Relaxed crystal structures

Li2PdZn (Fm-3m), relaxed in r2SCAN:
{"group": "Fm-3m", "cell": {"a": 5.973}, "sites": [["Zn", "4a", 0, 0, 0], ["Li", "8c", 0.25, 0.25, 0.25], ["Pd", "4b", 0.5, 0.5, 0.5]]}

Sc2RuPd (Fm-3m), relaxed in r2SCAN:
{"group": "Fm-3m", "cell": {"a": 6.466}, "sites": [["Ru", "4a", 0, 0, 0], ["Sc", "8c", 0.25, 0.25, 0.25], ["Pd", "4b", 0.5, 0.5, 0.5]]}

Lu2RuPd (Fm-3m), relaxed in r2SCAN:
{"group": "Fm-3m", "cell": {"a": 6.712}, "sites": [["Ru", "4a", 0, 0, 0], ["Lu", "8c", 0.25, 0.25, 0.25], ["Pd", "4b", 0.5, 0.5, 0.5]]}

Sc2IrPd (Fm-3m), relaxed in PBEsol:
{"group": "Fm-3m", "cell": {"a": 6.449}, "sites": [["Ir", "4a", 0, 0, 0], ["Sc", "8c", 0.25, 0.25, 0.25], ["Pd", "4b", 0.5, 0.5, 0.5]]}

Sc2FePd (Fm-3m), relaxed in r2SCAN:
{"group": "Fm-3m", "cell": {"a": 6.478}, "sites": [["Fe", "4a", 0, 0, 0], ["Sc", "8c", 0.25, 0.25, 0.25], ["Pd", "4b", 0.5, 0.5, 0.5]]}

Sc2RhPd (Fm-3m), relaxed in PBEsol:
{"group": "Fm-3m", "cell": {"a": 6.452}, "sites": [["Rh", "4a", 0, 0, 0], ["Sc", "8c", 0.25, 0.25, 0.25], ["Pd", "4b", 0.5, 0.5, 0.5]]}

Sc2IrPd (Fm-3m), relaxed in r2SCAN:
{"group": "Fm-3m", "cell": {"a": 6.498}, "sites": [["Ir", "4a", 0, 0, 0], ["Sc", "8c", 0.25, 0.25, 0.25], ["Pd", "4b", 0.5, 0.5, 0.5]]}

Ca2PdPt (Fm-3m), relaxed in PBEsol:
{"group": "Fm-3m", "cell": {"a": 6.885}, "sites": [["Pt", "4a", 0, 0, 0], ["Ca", "8c", 0.25, 0.25, 0.25], ["Pd", "4b", 0.5, 0.5, 0.5]]}

LiLuPd2 (Fm-3m), relaxed in PBEsol:
{"group": "Fm-3m", "cell": {"a": 6.447}, "sites": [["Li", "4a", 0, 0, 0], ["Pd", "8c", 0.25, 0.25, 0.25], ["Lu", "4b", 0.5, 0.5, 0.5]]}

Lu2IrPd (Amm2), relaxed in r2SCAN:
{"group": "Amm2", "cell": {"a": 4.381, "b": 3.607, "c": 10.261}, "sites": [["Lu", "2a", 0, 0, 0.138], ["Ir", "2a", 0, 0, 0.4113], ["Lu", "2b", 0.5, 0, 0.8593], ["Pd", "2b", 0.5, 0, 0.5845]]}
